Relaxed point defects in GdMoN3 (C2/c)

Each is one defect in a periodic cell, named by the atoms that it adds and removes. Nearby atoms may have rearranged, and its site needn't be the most stable one. Unless it was free, the lattice is the bulk crystal's, which may come from another functional.

One N vacancy (Gd16Mo16N47, net moment 1 μB), relaxed in r2SCAN:
79
Lattice="-10.8585 0 -0.0784 19.6134 9.4685 5.9777 -19.6134 9.4685 -5.9777" pbc="T T T"
N -26.617 9.279 -5.869
N -18.698 8.429 -5.086
Mo -23.233 8.595 -4.598
Gd -25.534 11.226 -4.567
Mo -16.975 8.566 -4.458
Gd -20.089 10.327 -4.489
N -21.499 8.444 -3.986
N -16.423 7.002 -3.87
N -21.807 11.758 -3.928
N -13.584 9.315 -3.198
N -11.447 4.856 -2.859
N -16.83 9.586 -2.875
N -11.412 14.333 -2.834
N -14.091 11.857 -2.162
N -14.358 5.802 -2.112
N -8.714 7.065 -2.113
N -8.895 10.506 -2.088
N -14.356 15.238 -2.132
Gd -10.355 2.925 -1.654
Mo -13.466 10.313 -1.595
Gd -4.905 3.886 -1.483
Mo -8.089 5.517 -1.538
Mo -12.636 5.598 -1.507
Gd -4.975 7.613 -1.454
Gd -10.326 8.606 -1.537
Mo -7.177 10.322 -1.465
Gd -10.304 12.389 -1.528
Gd -4.924 13.336 -1.484
Mo -12.629 15.075 -1.519
Mo -8.058 15.076 -1.532
N -11.751 10.526 -0.974
N -6.571 2.387 -0.891
N -6.362 5.734 -0.909
N -12.018 7.142 -0.937
N -6.593 11.865 -0.858
N -6.324 15.251 -0.913
N -12.03 16.63 -0.947
N -9.283 4.679 -0.261
N -3.822 9.555 -0.203
N -9.272 14.355 -0.195
N -7.017 9.273 0.1
N -1.603 14.061 0.143
N -1.624 4.582 0.156
N 1.181 11.746 0.834
N -4.548 13.118 0.846
N -4.229 16.504 0.832
N -4.538 3.638 0.871
N -4.328 7.015 0.864
N 0.901 8.371 0.896
Mo -3.676 8.565 1.396
Gd -0.506 10.286 1.442
Mo -2.825 13.325 1.445
Mo 1.761 13.301 1.443
Mo -2.818 3.839 1.486
Mo 1.736 3.849 1.505
Gd 4.852 5.509 1.499
Gd -0.543 6.53 1.469
Mo 2.621 8.574 1.516
Gd 4.888 11.267 1.517
Gd 4.91 15.035 1.504
Gd -0.49 15.999 1.452
N -1.954 8.377 2.011
N -2.204 11.772 2.008
N 3.414 3.517 2.058
N 3.226 7.039 2.114
N 3.485 13.125 2.074
N 0.518 4.546 2.8
N 6.022 9.348 2.815
N 0.523 13.981 2.756
N 2.779 9.614 3.091
N 10.961 7.153 3.844
N 5.57 11.901 3.829
N 10.705 10.532 3.886
Gd 9.277 8.625 4.439
Mo 6.179 10.358 4.403
Gd 14.706 7.636 4.493
Mo 12.427 10.319 4.507
N 7.906 10.571 5.055
N 15.802 9.619 5.779
